Relaxed structures: EuAuZn2Ge

In EuAuZn2Ge, a fraction x of the Eu atoms was replaced by Sr. Every composition used one cell of 10 atoms with 2 of these sites, and the atoms and the lattice relaxed.

EuAuZn2Ge (Fmm2), spin-polarized, relaxed in PBEsol:
{"group": "Fmm2", "cell": {"a": 5.892, "b": 5.918, "c": 11.024}, "sites": [["Au", "4a", 0, 0, 0.6213], ["Eu", "4a", 0, 0, 0.9989], ["Ge", "4a", 0, 0, 0.3924], ["Zn", "8b", 0.25, 0.25, 0.2603]]}

EuAuZn2Ge (Fmm2), spin-polarized, relaxed in r2SCAN:
{"group": "Fmm2", "cell": {"a": 5.97, "b": 5.998, "c": 11.077}, "sites": [["Au", "4a", 0, 0, 0.6219], ["Eu", "4a", 0, 0, 0.0008], ["Ge", "4a", 0, 0, 0.3904], ["Zn", "8b", 0.25, 0.25, 0.2601]]}

EuAuZn2Ge (Fmm2), spin-polarized, relaxed in HSE06:
{"group": "Fmm2", "cell": {"a": 6.052, "b": 6.085, "c": 11.173}, "sites": [["Au", "4a", 0, 0, 0.621], ["Eu", "4a", 0, 0, 0.0007], ["Ge", "4a", 0, 0, 0.3902], ["Zn", "8b", 0.25, 0.25, 0.2607]]}

SrEuAu2Zn4Ge2 (Amm2), spin-polarized, relaxed in r2SCAN:
{"group": "Amm2", "cell": {"a": 6.023, "b": 6.051, "c": 11.055}, "sites": [["Au", "2a", 0, 0, 0.619], ["Au", "2b", 0.5, 0, 0.1257], ["Eu", "2b", 0.5, 0, 0.4988], ["Ge", "2a", 0, 0, 0.3844], ["Ge", "2b", 0.5, 0, 0.8929], ["Sr", "2a", 0, 0, 0.0063], ["Zn", "8f", 0.252, 0.2428, 0.7599]]}

SrEuAu2Zn4Ge2 (Amm2), spin-polarized, relaxed in HSE06:
{"group": "Amm2", "cell": {"a": 6.077, "b": 6.109, "c": 11.176}, "sites": [["Au", "2a", 0, 0, 0.6197], ["Au", "2b", 0.5, 0, 0.1224], ["Eu", "2b", 0.5, 0, 0.5], ["Ge", "2a", 0, 0, 0.3874], ["Ge", "2b", 0.5, 0, 0.8911], ["Sr", "2a", 0, 0, 0.004], ["Zn", "8f", 0.251, 0.2469, 0.7605]]}

SrAuZn2Ge (Fmm2), relaxed in PBEsol:
{"group": "Fmm2", "cell": {"a": 6.028, "b": 6.061, "c": 10.955}, "sites": [["Au", "4a", 0, 0, 0.6224], ["Ge", "4a", 0, 0, 0.3879], ["Sr", "4a", 0, 0, 0.0035], ["Zn", "8b", 0.25, 0.25, 0.2598]]}

SrAuZn2Ge (Fmm2), relaxed in r2SCAN:
{"group": "Fmm2", "cell": {"a": 6.07, "b": 6.101, "c": 11.07}, "sites": [["Au", "4a", 0, 0, 0.6227], ["Ge", "4a", 0, 0, 0.3869], ["Sr", "4a", 0, 0, 0.0041], ["Zn", "8b", 0.25, 0.25, 0.2598]]}

SrAuZn2Ge (Fmm2), relaxed in HSE06:
{"group": "Fmm2", "cell": {"a": 6.1, "b": 6.133, "c": 11.189}, "sites": [["Au", "4a", 0, 0, 0.6211], ["Ge", "4a", 0, 0, 0.3884], ["Sr", "4a", 0, 0, 0.0031], ["Zn", "8b", 0.25, 0.25, 0.2604]]}
